Relaxed structures: P21/c Ca3WO6(001) on Fm-3m CaS(100)

1 cell of Ca3WO6(001) on 2 of CaS(100), with [010] along [001]; the film is strained by +3.0% and −2.2% in the plane and +0.0% along its normal. The learned potential PET-MAD placed the film on the substrate, for up to three pairs of terminations. DFT then relaxed up to 6 Å on each side of the interface, with the rest of the substrate held and the rest of the film rigid, and the same atoms of each slab alone.

The interface (29 Ca, 30 O, 14 S and 5 W atoms), relaxed in r2SCAN+rVV10:
78
Lattice="4.0193 4.0193 0 -4.0193 4.0193 0 0 0 51.2" pbc="T T F"
S -2.006 2.008 6.565
Ca -4.016 4.017 6.647
Ca 0.003 4.017 6.647
S -2.006 6.027 6.565
Ca -2.007 2.009 9.405
S -4.019 4.019 9.44
S 0 4.019 9.44
Ca -2.007 6.028 9.405
Ca 0 0 12.263
S -2.01 2.01 12.263
S 2.01 2.01 12.263
Ca 0 4.019 12.263
S 0 0 15.105
Ca -2.01 2.01 15.105
Ca 2.01 2.01 15.105
S 0 4.019 15.105
Ca 0 0 17.947
S -2.01 2.01 17.947
S 2.01 2.01 17.947
Ca 0 4.019 17.947
Ca -2.018 2.022 20.764
S 0.011 4.012 20.806
S 4.005 4.029 20.779
Ca -2.003 6.02 20.768
S -2.055 2.066 23.575
S -1.982 5.974 23.592
Ca -0.034 0.035 23.691
Ca 0.047 3.994 23.659
O 3.545 4.157 25.89
Ca -1.603 2.014 26.247
O 0.19 3.592 26.152
Ca 2.203 2.382 26.268
O 0.625 5.845 27.637
O -1.766 4.59 27.732
Ca -3.906 3.998 28.028
W 0.034 4.085 28.029
O -0.428 2.239 28.443
O 1.88 3.592 28.394
O -0.172 4.635 29.857
Ca 1.929 5.762 30.035
Ca -2.179 5.853 29.979
O -3.265 3.751 30.22
O 2.317 3.539 31.469
O -0.321 1.813 31.587
W -3.927 4.004 32.007
Ca 0.094 4.004 32.007
O 0.504 6.196 32.427
O -2.131 4.468 32.544
O 3.453 4.258 33.801
Ca -1.748 2.259 33.964
Ca -1.637 6.165 34.03
O 0.367 3.325 34.196
O 0.549 5.783 35.439
O -1.721 4.373 35.56
Ca -3.908 3.988 35.988
W 0.112 3.986 35.989
O 1.944 3.602 36.416
O -0.329 2.192 36.538
O -0.144 4.647 37.783
Ca -2.158 5.826 37.945
Ca 1.968 5.717 38.014
O -3.232 3.717 38.175
O 2.353 3.504 39.432
O -0.285 1.778 39.55
Ca 0.104 3.96 39.908
W -3.894 3.991 39.987
O 0.483 6.146 40.446
O -2.093 4.417 40.471
O 3.55 4.264 41.793
Ca -1.854 2.195 42.01
O 0.418 3.138 42.022
Ca -1.49 6.106 42.026
O -1.677 4.199 43.367
O 0.377 5.766 43.529
W 0.235 3.846 43.688
O 2.004 3.739 44.11
Ca -3.822 4.141 44.083
O -0.236 2.393 44.652

The strained slab of P21/c Ca3WO6(001) alone (15 Ca, 30 O and 5 W atoms), relaxed in r2SCAN+rVV10:
50
Lattice="4.0193 4.0193 0 -4.0193 4.0193 0 0 0 32" pbc="T T F"
O 3.45 4.193 6.631
O 0.213 3.494 6.936
Ca -1.572 2.034 6.963
Ca 2.221 2.439 6.995
O 0.614 5.839 8.295
O -1.763 4.606 8.415
Ca -3.902 4.01 8.743
W 0.035 4.078 8.745
O 1.876 3.576 9.129
O -0.477 2.243 9.188
O -0.168 4.647 10.576
Ca -2.173 5.851 10.711
Ca 1.928 5.758 10.779
O -3.262 3.753 10.942
O 2.324 3.539 12.194
O -0.315 1.813 12.312
W -3.92 4.003 12.732
Ca 0.101 4.003 12.732
O 0.511 6.195 13.152
O -2.125 4.468 13.269
O 3.46 4.257 14.526
Ca -1.741 2.258 14.69
Ca -1.631 6.165 14.755
O 0.373 3.324 14.921
O 0.555 5.783 16.164
O -1.714 4.373 16.285
Ca -3.902 3.988 16.713
W 0.118 3.986 16.714
O 1.95 3.602 17.141
O -0.322 2.191 17.263
O -0.138 4.646 18.508
Ca 1.974 5.716 18.739
Ca -2.152 5.825 18.67
O -3.226 3.716 18.9
O 2.359 3.503 20.157
O -0.279 1.777 20.276
Ca 0.11 3.959 20.634
W -3.888 3.991 20.712
O -2.086 4.416 21.197
O 0.49 6.146 21.171
O 3.556 4.264 22.518
Ca -1.847 2.195 22.735
O 0.425 3.138 22.747
Ca -1.483 6.105 22.751
O -1.67 4.199 24.092
O 0.384 5.766 24.255
W 0.242 3.846 24.413
O 2.011 3.739 24.835
Ca -3.816 4.14 24.808
O -0.23 2.392 25.377

The interface (29 Ca, 30 O, 14 S and 5 W atoms), relaxed in r2SCAN+rVV10:
78
Lattice="4.0193 4.0193 0 -4.0193 4.0193 0 0 0 51.2" pbc="T T F"
S -2.006 2.008 6.792
S -2.006 6.027 6.792
Ca -4.016 4.017 6.873
Ca 0.003 4.017 6.873
Ca -2.007 2.009 9.632
Ca -2.007 6.028 9.632
S -4.019 4.019 9.666
S 0 4.019 9.666
Ca 0 0 12.489
S -2.01 2.01 12.489
S 2.01 2.01 12.489
Ca 0 4.019 12.489
S 0 0 15.331
Ca -2.01 2.01 15.331
Ca 2.01 2.01 15.331
S 0 4.019 15.331
Ca 0 0 18.173
S -2.01 2.01 18.173
S 2.01 2.01 18.173
Ca 0 4.019 18.173
S -0.014 0.023 21.027
Ca -2.023 2.025 20.961
S 0.018 4.005 21.032
Ca -1.993 6.019 21.009
S 1.933 6.104 23.684
Ca -0.04 0.096 23.939
Ca 0.071 3.952 23.934
S -1.897 5.959 23.891
O -0.02 1.226 25.992
O 1.074 3.751 26.106
Ca 1.855 5.96 26.359
W 1.635 1.995 26.507
O -0.543 6.338 26.808
O -1.942 4.152 26.859
Ca 0.015 0.029 28.31
O 1.058 2.23 28.25
Ca -0.126 4.274 28.285
O 2.043 5.288 28.55
O -1.841 3.728 29.798
O -0.087 6.311 29.867
W 1.754 5.947 30.338
Ca 1.744 1.916 30.387
O -0.448 1.557 30.804
O 1.296 4.158 30.893
O -2.539 2.594 32.137
Ca 3.486 3.773 32.3
Ca -0.427 3.664 32.368
O -1.608 5.683 32.529
O -0.042 1.451 33.787
O 1.339 3.744 33.905
W 1.753 1.915 34.325
Ca 1.755 5.935 34.325
O -1.855 4.107 34.745
O -0.471 6.399 34.862
O 1.094 2.169 36.119
Ca 0.023 0.057 36.348
Ca -0.087 4.189 36.283
O 2.027 5.255 36.514
O -1.81 3.695 37.757
O -0.061 6.304 37.879
Ca 1.771 1.9 38.306
W 1.772 5.917 38.307
O -0.415 1.514 38.734
O 1.331 4.123 38.856
O -2.504 2.566 40.088
Ca -0.395 3.648 40.328
Ca 3.52 3.736 40.271
O -1.603 5.652 40.462
O 0.01 1.319 41.861
O 1.34 3.672 41.915
W -2.169 5.849 42.294
Ca 1.777 5.935 42.292
O -1.638 4.052 42.612
O -0.412 6.44 42.737
Ca 0.208 4.003 44.042
Ca -0.205 0.228 44.075
O 1.276 2.002 44.108
O 1.955 5.257 44.416

The strained slab of P21/c Ca3WO6(001) alone (15 Ca, 30 O and 5 W atoms), relaxed in r2SCAN+rVV10:
50
Lattice="4.0193 4.0193 0 -4.0193 4.0193 0 0 0 32" pbc="T T F"
O 0.175 1.565 6.635
O 1.527 3.808 7.185
Ca 1.918 6.02 7.197
W 1.632 2.035 7.596
O -0.465 6.195 7.76
O -2.034 4.145 7.914
O 0.935 2.219 9.264
Ca -0.124 4.328 9.26
Ca -0.009 7.984 9.271
O 2.062 5.355 9.492
O -1.832 3.739 10.8
O -0.093 6.302 10.835
W 1.774 5.954 11.3
Ca 1.736 1.909 11.377
O -0.448 1.55 11.783
O 1.3 4.162 11.857
O -2.535 2.598 13.102
Ca -0.423 3.668 13.332
Ca 3.49 3.777 13.264
O -1.604 5.687 13.494
O -0.038 1.454 14.751
O 1.343 3.748 14.87
W 1.757 1.919 15.289
Ca 1.759 5.938 15.29
O -1.851 4.111 15.71
O -0.467 6.403 15.826
O 1.098 2.173 17.083
Ca -0.083 4.193 17.247
Ca 0.027 0.061 17.313
O 2.031 5.259 17.478
O -1.806 3.699 18.721
O -0.057 6.308 18.843
Ca 1.775 1.903 19.271
W 1.776 5.921 19.272
O -0.411 1.517 19.699
O 1.335 4.126 19.821
O -2.5 2.569 21.052
Ca 3.524 3.74 21.236
Ca -0.391 3.651 21.292
O -1.599 5.655 21.426
O 0.014 1.322 22.826
O 1.344 3.676 22.879
W -2.165 5.853 23.258
Ca 1.781 5.939 23.257
O -1.634 4.056 23.577
O -0.408 6.443 23.701
Ca -0.201 0.232 25.039
Ca 0.212 4.007 25.007
O 1.28 2.006 25.072
O 1.959 5.26 25.38
